Relaxed structures from a DFT study of these cases:
- HfCl4 adsorbed on a full inhibitor layer of methanethiol (bound by MeSH → CH3S* + ½ H2; 8.1 per nm²) on bare W(110)
- the reaction HfCl4 → HfCl3* + Cl* at a full inhibitor layer of methanethiol (bound by MeSH → CH3S* + ½ H2; 8.1 per nm²) on bare W(110)
- the reaction [CH3S]* + HfCl4 → Cl* + [CH3S]HfCl3 at a full inhibitor layer of methanethiol (bound by MeSH → CH3S* + ½ H2; 8.1 per nm²) on bare W(110)
- HfCl4 adsorbed on a full inhibitor layer of methanethiol (bound by MeSH → CH3S* + ½ H2; 8.1 per nm²), less one molecule per cell, on bare W(110)
- the reaction HfCl4 → HfCl3* + Cl* at a full inhibitor layer of methanethiol (bound by MeSH → CH3S* + ½ H2; 8.1 per nm²), less one molecule per cell, on bare W(110)
- the reaction [CH3S]* + HfCl4 → Cl* + [CH3S]HfCl3 at a full inhibitor layer of methanethiol (bound by MeSH → CH3S* + ½ H2; 8.1 per nm²), less one molecule per cell, on bare W(110)

They can include metastable forms and reference structures, such as a clean host or a free molecule. Learned potentials proposed many of the starting structures, and made any amorphous part.

A slab (C12Cl4H36HfS12W84), relaxed in r2SCAN+rVV10 with the first 42 atoms held:
149
Lattice="12.9382 0 0 -5.9863 11.47 0 0 0 30" pbc="T T F"
W 3.862 0.273 6
W 11.586 0.819 6
W 6.373 1.365 6
W 1.159 1.912 6
W 8.883 2.458 6
W 3.669 3.004 6
W -1.545 3.55 6
W 6.179 4.096 6
W 0.965 4.643 6
W 8.69 5.189 6
W 3.476 5.735 6
W -1.738 6.281 6
W 5.986 6.827 6
W 0.772 7.374 6
W 8.497 7.92 6
W 3.283 8.466 6
W -1.931 9.012 6
W 5.793 9.558 6
W 0.579 10.104 6
W -4.635 10.651 6
W 3.09 11.197 6
W 0 0 8.235
W 7.724 0.546 8.235
W 2.51 1.092 8.235
W 10.235 1.639 8.235
W 5.021 2.185 8.235
W -0.193 2.731 8.235
W 7.531 3.277 8.235
W 2.317 3.823 8.235
W 10.042 4.37 8.235
W 4.828 4.916 8.235
W -0.386 5.462 8.235
W 7.338 6.008 8.235
W 2.124 6.554 8.235
W -3.09 7.101 8.235
W 4.635 7.647 8.235
W -0.579 8.193 8.235
W 7.145 8.739 8.235
W 1.931 9.285 8.235
W -3.283 9.832 8.235
W 4.441 10.378 8.235
W -0.772 10.924 8.235
W 11.605 0.816 10.447
W 8.896 2.462 10.407
W 3.441 5.755 10.408
W 8.47 7.905 10.443
W 5.793 9.575 10.442
W -4.603 10.636 10.433
W 3.884 0.294 10.517
W 6.382 1.387 10.502
W 1.168 1.911 10.482
W 3.667 3.014 10.507
W -1.52 3.55 10.472
W 6.175 4.086 10.498
W 0.941 4.646 10.463
W 8.68 5.18 10.488
W -1.746 6.292 10.46
W 5.975 6.821 10.498
W 0.749 7.402 10.473
W 3.284 8.495 10.485
W -1.933 8.992 10.45
W 0.572 10.092 10.494
W 3.097 11.183 10.478
W 10.217 1.639 12.547
W 7.737 0.579 12.632
W 2.317 3.77 12.609
W 2.141 6.53 12.584
W -3.089 7.079 12.616
W 4.654 7.759 12.612
W -3.291 9.778 12.634
W -0.791 10.859 12.612
W -5.943 11.426 12.57
W 7.787 3.259 12.721
W 10.11 4.391 12.665
W 4.656 5.082 12.666
W -0.325 5.401 12.684
W 7.297 6.011 12.721
W 7.154 8.739 12.658
W 2.532 1.003 12.764
W -0.21 2.707 12.753
W -0.591 8.137 12.771
W 1.954 9.302 12.811
W 4.472 10.444 12.771
W 5.13 2.278 12.89
S 6.177 4.149 14.222
S 11.655 0.887 14.311
S 6.116 0.696 14.418
S 3.649 6.376 14.428
S 3.222 2.56 14.462
S -1.815 6.885 14.626
S 0.361 4.186 14.7
S 7.585 7.572 14.713
S 0.426 9.099 14.741
S 9.276 3.386 14.769
S 3.512 9.571 14.805
S -3.126 10.888 14.762
H 7.486 10.423 15.312
H 8.885 0.363 15.548
H 0.912 6.861 15.589
H 8.244 5.417 15.721
H 5.392 8.092 15.716
C -4.544 10.605 15.886
C 6.108 3.82 16.016
C 0.932 7.868 16.001
H -1.901 8.918 16.035
C 2.924 10.838 15.996
H -1.577 3.614 16.104
C 8.974 4.685 16.056
C 6.327 7.66 16.064
C -2.24 7.89 16.139
C 5.843 0.572 16.244
C 11.67 0.904 16.162
H 1.612 2.325 16.178
C 2.699 2.327 16.208
H 6.854 3.055 16.21
H 5.112 3.449 16.233
H 9.915 5.198 16.222
C 3.487 5.993 16.234
H -3.326 7.846 16.213
C -0.644 4.149 16.251
H 2.532 5.482 16.35
H 1.94 8.136 16.307
H 1.925 10.537 16.303
H -0.361 10.994 16.445
H 5.002 1.209 16.493
H -0.364 1.415 16.479
H 10.781 1.438 16.49
H -0.834 5.182 16.539
H 4.308 5.357 16.54
H 6.161 6.674 16.494
H -4.305 9.728 16.486
H 5.685 11.341 16.501
H -4.654 11.466 16.543
H 3.071 1.373 16.573
H 6.333 4.717 16.583
H 6.751 0.9 16.748
H 3.054 3.161 16.813
H 3.508 6.925 16.793
H 6.77 8.3 16.83
H 0.259 7.962 16.852
H 3.584 10.81 16.863
H -0.038 3.662 17.017
H 8.659 4.189 16.974
H -1.782 7.403 17.001
Cl -2.441 10.653 18.72
Cl 5.32 2.525 19.242
Cl 1.308 10.702 19.329
Hf 5.281 0.269 19.782
Cl 4.912 0.117 22.049

A slab (C12Cl4H36HfS12W84), relaxed in r2SCAN+rVV10 with the first 42 atoms held:
149
Lattice="12.9382 0 0 -5.9863 11.47 0 0 0 30" pbc="T T F"
W 3.862 0.273 6
W 11.586 0.819 6
W 6.373 1.365 6
W 1.159 1.912 6
W 8.883 2.458 6
W 3.669 3.004 6
W -1.545 3.55 6
W 6.179 4.096 6
W 0.965 4.643 6
W 8.69 5.189 6
W 3.476 5.735 6
W -1.738 6.281 6
W 5.986 6.827 6
W 0.772 7.374 6
W 8.497 7.92 6
W 3.283 8.466 6
W -1.931 9.012 6
W 5.793 9.558 6
W 0.579 10.104 6
W -4.635 10.651 6
W 3.09 11.197 6
W 0 0 8.235
W 7.724 0.546 8.235
W 2.51 1.092 8.235
W 10.235 1.639 8.235
W 5.021 2.185 8.235
W -0.193 2.731 8.235
W 7.531 3.277 8.235
W 2.317 3.823 8.235
W 10.042 4.37 8.235
W 4.828 4.916 8.235
W -0.386 5.462 8.235
W 7.338 6.008 8.235
W 2.124 6.554 8.235
W -3.09 7.101 8.235
W 4.635 7.647 8.235
W -0.579 8.193 8.235
W 7.145 8.739 8.235
W 1.931 9.285 8.235
W -3.283 9.832 8.235
W 4.441 10.378 8.235
W -0.772 10.924 8.235
W 11.605 0.816 10.447
W 8.896 2.463 10.408
W 3.441 5.754 10.407
W 8.47 7.906 10.442
W -1.933 8.993 10.45
W 5.792 9.576 10.442
W -4.603 10.635 10.432
W 3.884 0.294 10.518
W 6.383 1.387 10.504
W 1.168 1.911 10.482
W 3.668 3.013 10.507
W -1.52 3.55 10.473
W 6.175 4.086 10.499
W 0.94 4.646 10.461
W 8.68 5.181 10.488
W -1.746 6.292 10.459
W 5.976 6.821 10.499
W 0.749 7.402 10.473
W 3.283 8.495 10.484
W 0.572 10.094 10.495
W 3.096 11.184 10.479
W 10.216 1.637 12.547
W 7.735 0.58 12.635
W 2.317 3.769 12.605
W 2.139 6.529 12.581
W -3.089 7.08 12.612
W 4.653 7.76 12.612
W -3.29 9.777 12.633
W -0.792 10.86 12.614
W -5.942 11.425 12.571
W 7.79 3.26 12.724
W 10.112 4.389 12.666
W 4.657 5.083 12.665
W -0.324 5.402 12.684
W 7.296 6.012 12.724
W 7.153 8.74 12.66
W 2.533 1.001 12.765
W -0.209 2.709 12.753
W -0.591 8.139 12.77
W 1.954 9.301 12.809
W 4.472 10.443 12.768
W 5.132 2.28 12.896
S 6.177 4.149 14.221
S 11.661 0.89 14.308
S 6.112 0.696 14.426
S 3.649 6.378 14.423
S 3.223 2.561 14.455
S -1.815 6.882 14.621
S 0.363 4.184 14.699
S 7.585 7.58 14.718
S 0.429 9.091 14.744
S 9.277 3.39 14.774
S 3.514 9.564 14.799
S -3.111 10.889 14.759
H -5.428 10.413 15.34
H 8.863 0.372 15.517
H 0.985 6.847 15.525
H 8.268 5.438 15.701
H 5.34 7.881 15.7
C -4.517 10.616 15.904
C 6.112 3.852 16.021
C 0.931 7.835 15.978
C 2.921 10.851 15.971
H -1.574 3.621 16.112
C 8.981 4.697 16.052
C 6.34 7.693 16.075
C -2.243 7.883 16.136
H -1.869 8.901 16.051
C 5.839 0.588 16.242
C 11.681 0.908 16.155
H 1.622 2.329 16.178
C 2.71 2.337 16.204
H 6.85 3.082 16.23
H 5.111 3.501 16.247
H 9.927 5.197 16.229
C 3.518 6.031 16.237
H -3.331 7.87 16.184
C -0.638 4.152 16.253
H 1.907 8.142 16.349
H 1.933 10.54 16.306
H 2.598 5.464 16.372
H 1.35 0.02 16.54
H 5.024 1.253 16.501
H -0.354 1.422 16.471
H 10.792 1.441 16.485
H -0.822 5.187 16.54
H -4.263 9.755 16.522
H -0.403 11.023 16.462
H 5.703 11.345 16.496
H 3.09 1.388 16.572
H 6.35 4.761 16.563
H 4.384 5.464 16.554
H 6.754 0.887 16.75
H 6.375 6.792 16.69
H 6.658 8.538 16.689
H 3.06 3.179 16.8
H 3.48 6.977 16.772
H 0.215 7.858 16.797
H 3.628 10.845 16.804
H -0.032 3.665 17.019
H 8.647 4.211 16.968
H -1.821 7.372 17.002
Cl 8.834 1.734 18.627
Cl 1.01 9.861 19.045
Cl 4.844 9.88 19.062
Hf 2.914 11.071 19.541
Cl 2.908 11.373 21.821

A slab (C12H36S12W84), relaxed in r2SCAN+rVV10 with the first 42 atoms held:
144
Lattice="12.9382 0 0 -5.9863 11.47 0 0 0 25" pbc="T T F"
W 3.862 0.273 6
W 11.586 0.819 6
W 6.373 1.365 6
W 1.159 1.912 6
W 8.883 2.458 6
W 3.669 3.004 6
W -1.545 3.55 6
W 6.179 4.096 6
W 0.965 4.643 6
W 8.69 5.189 6
W 3.476 5.735 6
W -1.738 6.281 6
W 5.986 6.827 6
W 0.772 7.374 6
W 8.497 7.92 6
W 3.283 8.466 6
W -1.931 9.012 6
W 5.793 9.558 6
W 0.579 10.104 6
W -4.635 10.651 6
W 3.09 11.197 6
W 0 0 8.235
W 7.724 0.546 8.235
W 2.51 1.092 8.235
W 10.235 1.639 8.235
W 5.021 2.185 8.235
W -0.193 2.731 8.235
W 7.531 3.277 8.235
W 2.317 3.823 8.235
W 10.042 4.37 8.235
W 4.828 4.916 8.235
W -0.386 5.462 8.235
W 7.338 6.008 8.235
W 2.124 6.554 8.235
W -3.09 7.101 8.235
W 4.635 7.647 8.235
W -0.579 8.193 8.235
W 7.145 8.739 8.235
W 1.931 9.285 8.235
W -3.283 9.832 8.235
W 4.441 10.378 8.235
W -0.772 10.924 8.235
W 11.606 0.815 10.447
W 8.896 2.463 10.408
W 3.441 5.755 10.406
W 8.47 7.905 10.443
W 5.793 9.576 10.442
W -4.602 10.635 10.434
W 3.885 0.294 10.518
W 6.382 1.387 10.503
W 1.167 1.91 10.482
W 3.668 3.013 10.505
W -1.52 3.55 10.471
W 6.174 4.086 10.498
W 0.94 4.646 10.46
W 8.679 5.181 10.487
W -1.746 6.292 10.459
W 5.976 6.822 10.499
W 0.749 7.402 10.473
W 3.284 8.496 10.485
W -1.933 8.992 10.451
W 0.572 10.093 10.495
W 3.097 11.184 10.479
W 10.217 1.637 12.546
W 7.736 0.58 12.635
W 2.316 3.769 12.602
W 2.138 6.53 12.581
W -3.089 7.078 12.616
W 4.653 7.761 12.611
W -3.288 9.776 12.634
W -0.79 10.859 12.615
W -5.942 11.425 12.572
W 7.79 3.258 12.72
W 10.112 4.39 12.662
W 4.652 5.084 12.662
W -0.326 5.401 12.681
W 7.296 6.012 12.723
W 7.154 8.74 12.66
W 2.533 1.001 12.765
W -0.21 2.707 12.754
W -0.591 8.137 12.771
W 1.956 9.302 12.812
W 4.471 10.444 12.773
W 5.132 2.278 12.895
S 6.177 4.154 14.212
S 11.654 0.885 14.311
S 6.116 0.698 14.429
S 3.647 6.376 14.421
S 3.223 2.564 14.455
S -1.818 6.89 14.628
S 0.358 4.186 14.697
S 7.583 7.579 14.719
S 0.426 9.097 14.741
S 9.279 3.39 14.77
S 3.514 9.565 14.808
S -3.113 10.892 14.759
H 7.511 10.395 15.338
H 8.877 0.355 15.55
H 0.967 6.857 15.549
H 8.254 5.43 15.707
H 5.339 7.915 15.696
C -4.523 10.628 15.901
C 6.108 3.853 16.01
C 8.979 4.697 16.049
C 0.927 7.851 15.988
C 2.922 10.832 16.001
H -1.578 3.622 16.11
C 6.332 7.685 16.073
C -2.251 7.901 16.137
H -1.863 8.915 16.057
C 5.846 0.59 16.249
C 11.665 0.91 16.163
C 2.712 2.341 16.205
H 1.625 2.352 16.184
H 6.849 3.086 16.215
H 5.108 3.494 16.231
H 9.922 5.208 16.214
C 3.503 6.018 16.231
H -3.339 7.903 16.174
C -0.645 4.157 16.251
H 1.909 8.152 16.345
H 1.923 10.528 16.307
H 2.578 5.456 16.355
H 1.325 0.049 16.509
H 5.027 1.25 16.507
H -0.375 1.434 16.478
H 10.77 1.436 16.486
H -0.834 5.192 16.532
H -4.26 9.79 16.547
H -0.391 11.023 16.467
H 5.692 11.349 16.506
H 3.08 1.384 16.566
H 6.34 4.761 16.556
H 4.362 5.442 16.55
H 6.334 6.765 16.658
H 6.673 8.5 16.716
H 6.761 0.891 16.755
H 3.079 3.173 16.804
H 3.467 6.961 16.771
H 0.215 7.89 16.811
H 3.586 10.81 16.864
H -0.038 3.675 17.019
H 8.66 4.208 16.97
H -1.844 7.383 17.006

A slab (C12Cl4H36HfS12W84), relaxed in r2SCAN+rVV10 with the first 42 atoms held:
149
Lattice="12.9382 0 0 -5.9863 11.47 0 0 0 30" pbc="T T F"
W 3.862 0.273 6
W 11.586 0.819 6
W 6.373 1.365 6
W 1.159 1.912 6
W 8.883 2.458 6
W 3.669 3.004 6
W -1.545 3.55 6
W 6.179 4.096 6
W 0.965 4.643 6
W 8.69 5.189 6
W 3.476 5.735 6
W -1.738 6.281 6
W 5.986 6.827 6
W 0.772 7.374 6
W 8.497 7.92 6
W 3.283 8.466 6
W -1.931 9.012 6
W 5.793 9.558 6
W 0.579 10.104 6
W -4.635 10.651 6
W 3.09 11.197 6
W 0 0 8.235
W 7.724 0.546 8.235
W 2.51 1.092 8.235
W 10.235 1.639 8.235
W 5.021 2.185 8.235
W -0.193 2.731 8.235
W 7.531 3.277 8.235
W 2.317 3.823 8.235
W 10.042 4.37 8.235
W 4.828 4.916 8.235
W -0.386 5.462 8.235
W 7.338 6.008 8.235
W 2.124 6.554 8.235
W -3.09 7.101 8.235
W 4.635 7.647 8.235
W -0.579 8.193 8.235
W 7.145 8.739 8.235
W 1.931 9.285 8.235
W -3.283 9.832 8.235
W 4.441 10.378 8.235
W -0.772 10.924 8.235
W 8.916 2.444 10.449
W 0.954 4.658 10.439
W 3.46 5.764 10.414
W -1.739 6.293 10.446
W 0.745 7.394 10.437
W 8.496 7.891 10.428
W 3.283 8.469 10.449
W -1.94 8.993 10.44
W 3.065 11.221 10.405
W 3.861 0.301 10.508
W 11.597 0.808 10.527
W 6.369 1.404 10.491
W 1.161 1.894 10.509
W 3.669 3.019 10.493
W -1.516 3.531 10.484
W 6.185 4.087 10.512
W 8.695 5.17 10.491
W 5.99 6.834 10.525
W 5.79 9.558 10.473
W 0.562 10.113 10.46
W -4.631 10.631 10.479
W 2.362 3.798 12.595
W -0.321 5.46 12.645
W 2.149 6.544 12.567
W -3.046 7.077 12.621
W 1.845 9.245 12.604
W -3.282 9.778 12.65
W 4.207 10.384 12.607
W -0.815 10.853 12.558
W 7.727 0.543 12.679
W 10.313 1.604 12.746
W -0.119 2.824 12.74
W 7.834 3.214 12.737
W 10.146 4.4 12.653
W 4.673 5.126 12.68
W 7.336 5.965 12.733
W 4.634 7.818 12.713
W 7.286 8.639 12.715
W 6.913 11.371 12.72
W 2.519 0.995 12.764
W -0.588 8.158 12.77
W 5.101 2.326 12.884
S 6.201 4.134 14.203
S 5.731 9.605 14.255
S 6.004 0.664 14.361
S 12.063 1.352 14.409
S 3.23 2.562 14.433
S 3.627 6.391 14.458
Cl 9.247 0.17 14.671
S 0.515 4.382 14.654
S -1.722 6.946 14.652
S 7.883 7.377 14.708
S 0.689 9.134 14.721
S 9.354 3.426 14.757
S -3.077 10.904 14.77
H 1.052 6.887 15.595
H -5.385 10.639 15.584
H 5.689 7.062 15.809
H 8.239 5.306 15.859
C 6.176 3.824 16.007
C 1.194 7.901 15.963
H -1.807 9.033 15.969
C -4.394 10.618 16.024
H -1.434 3.841 16.056
C 9.074 4.666 16.103
C 6.679 7.369 16.127
C 6.032 0.418 16.174
C 11.846 1.198 16.221
C 2.839 2.327 16.214
H 6.988 3.127 16.2
H 5.216 3.373 16.236
C -0.464 4.294 16.224
H 9.967 5.281 16.18
C -2.046 7.988 16.157
H 2.242 8.089 16.173
H 1.772 2.123 16.261
C 3.543 5.923 16.255
H 7.02 0.035 16.42
H 11.628 0.145 16.397
H 2.557 5.482 16.394
H -3.104 7.865 16.385
H -0.725 11.155 16.402
H 10.997 1.817 16.501
H 4.322 5.204 16.468
H 6.633 8.381 16.528
H -4.209 9.638 16.46
H 3.409 1.477 16.583
H 6.325 4.747 16.557
H -0.581 5.318 16.579
H 5.848 1.362 16.678
H -0.185 1.496 16.739
H 3.068 3.242 16.759
H -4.301 11.377 16.801
H 0.115 3.718 16.947
H 7.084 6.702 16.89
H 3.668 6.806 16.876
H 0.611 8.075 16.867
H 3.74 9.789 16.853
H 8.903 4.118 17.029
H -1.443 7.585 16.97
C 4.006 9.706 17.913
H 5.06 9.989 18.019
H 3.921 8.653 18.211
Cl 8.787 1.607 18.398
Cl 0.659 9.946 19.188
Hf 2.767 10.904 19.206
Cl 3.778 10.738 21.276

A slab (C11Cl4H33HfS11W84), relaxed in r2SCAN+rVV10 with the first 42 atoms held:
144
Lattice="12.9382 0 0 -5.9863 11.47 0 0 0 30" pbc="T T F"
W 3.862 0.273 6
W 11.586 0.819 6
W 6.373 1.365 6
W 1.159 1.912 6
W 8.883 2.458 6
W 3.669 3.004 6
W -1.545 3.55 6
W 6.179 4.096 6
W 0.965 4.643 6
W 8.69 5.189 6
W 3.476 5.735 6
W -1.738 6.281 6
W 5.986 6.827 6
W 0.772 7.374 6
W 8.497 7.92 6
W 3.283 8.466 6
W -1.931 9.012 6
W 5.793 9.558 6
W 0.579 10.104 6
W -4.635 10.651 6
W 3.09 11.197 6
W 0 0 8.235
W 7.724 0.546 8.235
W 2.51 1.092 8.235
W 10.235 1.639 8.235
W 5.021 2.185 8.235
W -0.193 2.731 8.235
W 7.531 3.277 8.235
W 2.317 3.823 8.235
W 10.042 4.37 8.235
W 4.828 4.916 8.235
W -0.386 5.462 8.235
W 7.338 6.008 8.235
W 2.124 6.554 8.235
W -3.09 7.101 8.235
W 4.635 7.647 8.235
W -0.579 8.193 8.235
W 7.145 8.739 8.235
W 1.931 9.285 8.235
W -3.283 9.832 8.235
W 4.441 10.378 8.235
W -0.772 10.924 8.235
W 8.911 2.462 10.435
W 6.176 4.102 10.446
W 3.452 5.737 10.446
W 8.457 7.92 10.427
W -1.928 8.999 10.443
W -4.607 10.635 10.423
W 3.876 0.287 10.488
W 11.594 0.813 10.475
W 6.378 1.367 10.477
W 1.165 1.916 10.485
W 3.679 3.011 10.458
W -1.554 3.527 10.515
W 0.968 4.618 10.451
W 8.688 5.2 10.473
W -1.741 6.269 10.457
W 5.966 6.824 10.506
W 0.759 7.4 10.468
W 3.282 8.494 10.495
W 5.78 9.574 10.453
W 0.572 10.093 10.503
W 3.097 11.195 10.53
W 7.555 3.338 12.505
W -3.109 7.13 12.548
W -5.928 11.401 12.546
W -0.339 5.413 12.577
W 2.12 6.527 12.585
W 4.654 7.732 12.621
W -3.277 9.789 12.623
W -0.786 10.897 12.626
W 7.679 0.607 12.67
W 2.569 1.068 12.666
W 5.023 2.218 12.732
W 2.273 3.743 12.708
W 4.716 4.911 12.72
W -0.594 8.125 12.746
W 7.175 8.734 12.666
W 10.113 1.763 12.799
W -0.162 2.679 12.756
W 10.06 4.426 12.786
W 7.301 6.047 12.759
W 1.915 9.296 12.84
W 4.44 10.455 12.79
S 11.654 0.66 14.326
S 6.386 4.292 14.33
S -1.76 6.36 14.327
S 3.673 6.314 14.376
S 6.019 0.865 14.453
S 7.7 7.607 14.746
S -2.968 11.066 14.658
S 9.472 3.12 14.798
S 1.013 3.718 14.777
S 0.319 9.038 14.774
S 3.436 9.551 14.819
H -5.143 10.406 15.541
H 8.794 0.313 15.64
H 1.559 1.517 15.636
H 0.867 6.78 15.562
H 5.462 8.075 15.664
H -1.228 3.401 15.799
C 1.622 2.522 16.04
C 0.889 7.782 15.99
C -4.148 10.52 15.965
C 2.779 10.767 16.035
C 11.675 0.382 16.141
C 6.41 3.902 16.125
C -2.074 6.764 16.11
C 6.413 7.734 16.068
C 5.618 0.58 16.242
H 7.204 3.167 16.244
C 10.683 3.404 16.16
C 3.588 5.956 16.178
H -1.967 7.845 16.194
H 1.749 10.485 16.241
H 2.667 2.755 16.251
H 2.666 5.399 16.342
H -3.102 6.471 16.311
H 1.907 8.052 16.261
H -3.798 9.55 16.317
H 5.745 10.773 16.278
H 4.694 1.117 16.442
H 5.44 3.494 16.403
H -0.486 10.982 16.409
H -0.39 0.881 16.548
H 4.455 5.37 16.457
H 10.761 0.774 16.566
H 10.441 4.377 16.578
H 6.294 6.78 16.578
H 6.648 4.801 16.69
H -1.358 6.237 16.736
H 3.579 6.904 16.712
H 6.458 0.995 16.805
H 6.798 8.465 16.784
H -4.133 11.243 16.783
H 1.024 2.632 16.947
H 10.528 2.658 16.935
H 0.252 7.853 16.871
H 3.367 10.674 16.949
Cl 8.344 1.798 18.695
Cl 0.322 10.044 19.131
Cl 4.551 2.023 19.279
Hf 6.485 0.813 19.671
Cl 6.843 0.897 21.942

A slab (C11Cl4H33HfS11W84), relaxed in r2SCAN+rVV10 with the first 42 atoms held:
144
Lattice="12.9382 0 0 -5.9863 11.47 0 0 0 30" pbc="T T F"
W 3.862 0.273 6
W 11.586 0.819 6
W 6.373 1.365 6
W 1.159 1.912 6
W 8.883 2.458 6
W 3.669 3.004 6
W -1.545 3.55 6
W 6.179 4.096 6
W 0.965 4.643 6
W 8.69 5.189 6
W 3.476 5.735 6
W -1.738 6.281 6
W 5.986 6.827 6
W 0.772 7.374 6
W 8.497 7.92 6
W 3.283 8.466 6
W -1.931 9.012 6
W 5.793 9.558 6
W 0.579 10.104 6
W -4.635 10.651 6
W 3.09 11.197 6
W 0 0 8.235
W 7.724 0.546 8.235
W 2.51 1.092 8.235
W 10.235 1.639 8.235
W 5.021 2.185 8.235
W -0.193 2.731 8.235
W 7.531 3.277 8.235
W 2.317 3.823 8.235
W 10.042 4.37 8.235
W 4.828 4.916 8.235
W -0.386 5.462 8.235
W 7.338 6.008 8.235
W 2.124 6.554 8.235
W -3.09 7.101 8.235
W 4.635 7.647 8.235
W -0.579 8.193 8.235
W 7.145 8.739 8.235
W 1.931 9.285 8.235
W -3.283 9.832 8.235
W 4.441 10.378 8.235
W -0.772 10.924 8.235
W 8.909 2.462 10.436
W 6.175 4.102 10.445
W 3.452 5.737 10.445
W 8.458 7.92 10.426
W -1.927 9 10.442
W -4.606 10.635 10.421
W 3.877 0.287 10.489
W 11.594 0.814 10.475
W 6.377 1.367 10.479
W 1.165 1.917 10.486
W 3.679 3.011 10.458
W -1.555 3.527 10.516
W 0.968 4.618 10.451
W 8.687 5.2 10.474
W -1.741 6.269 10.456
W 5.967 6.823 10.506
W 0.759 7.4 10.467
W 3.282 8.495 10.495
W 5.78 9.575 10.453
W 0.573 10.095 10.503
W 3.097 11.196 10.532
W 7.552 3.338 12.505
W -3.11 7.132 12.545
W -5.925 11.399 12.543
W -0.338 5.411 12.576
W 2.123 6.526 12.583
W 4.656 7.734 12.619
W -3.276 9.791 12.621
W -0.785 10.897 12.63
W 7.676 0.609 12.675
W 2.57 1.068 12.668
W 5.022 2.217 12.737
W 2.271 3.743 12.71
W 4.716 4.908 12.72
W -0.593 8.125 12.74
W 7.175 8.733 12.665
W 10.107 1.764 12.798
W -0.163 2.678 12.76
W 10.062 4.429 12.786
W 7.302 6.048 12.757
W 1.918 9.3 12.837
W 4.442 10.456 12.792
S 11.659 0.669 14.318
S 6.39 4.298 14.33
S -1.761 6.364 14.323
S 3.677 6.316 14.372
S 6.014 0.864 14.47
S 7.694 7.607 14.746
S -2.971 11.063 14.66
S 9.473 3.125 14.797
S 1.004 3.727 14.779
S 0.321 9.043 14.761
S 3.435 9.561 14.824
H 0.859 6.76 15.533
H -5.147 10.394 15.534
H 8.774 0.327 15.609
H 1.619 1.541 15.632
H 5.466 8.12 15.663
H -1.228 3.28 15.841
C 0.898 7.764 15.957
C -4.155 10.519 15.964
C 2.78 10.79 16.028
C 11.684 0.393 16.132
C 1.613 2.542 16.051
C 6.417 3.917 16.126
C -2.081 6.794 16.098
C 6.404 7.741 16.064
C 10.679 3.395 16.17
C 3.585 5.938 16.167
H -1.976 7.876 16.167
H 1.918 8.025 16.231
C 5.628 0.585 16.259
H 2.634 2.827 16.311
H 7.234 3.208 16.252
H 2.644 5.413 16.327
H -3.111 6.504 16.301
H -3.8 9.556 16.329
H 1.756 10.497 16.255
H 5.725 10.783 16.272
H 5.46 3.475 16.396
H 4.429 5.312 16.433
H -0.474 10.987 16.432
H -0.364 0.867 16.532
H 4.695 1.11 16.457
H 10.521 4.408 16.523
H 10.786 0.814 16.56
H 6.251 6.779 16.551
H 6.618 4.825 16.689
H -1.37 6.274 16.734
H 3.617 6.876 16.715
H 6.449 0.998 16.844
H 0.232 7.84 16.821
H 6.806 8.442 16.801
H -4.152 11.249 16.775
H 0.974 2.612 16.934
H 3.379 10.722 16.935
H 10.439 2.711 16.983
Cl 0.622 5.38 18.576
Cl 2.879 8.493 18.983
Cl -0.945 8.913 19.02
Hf 0.842 7.508 19.468
Cl 0.831 7.211 21.748
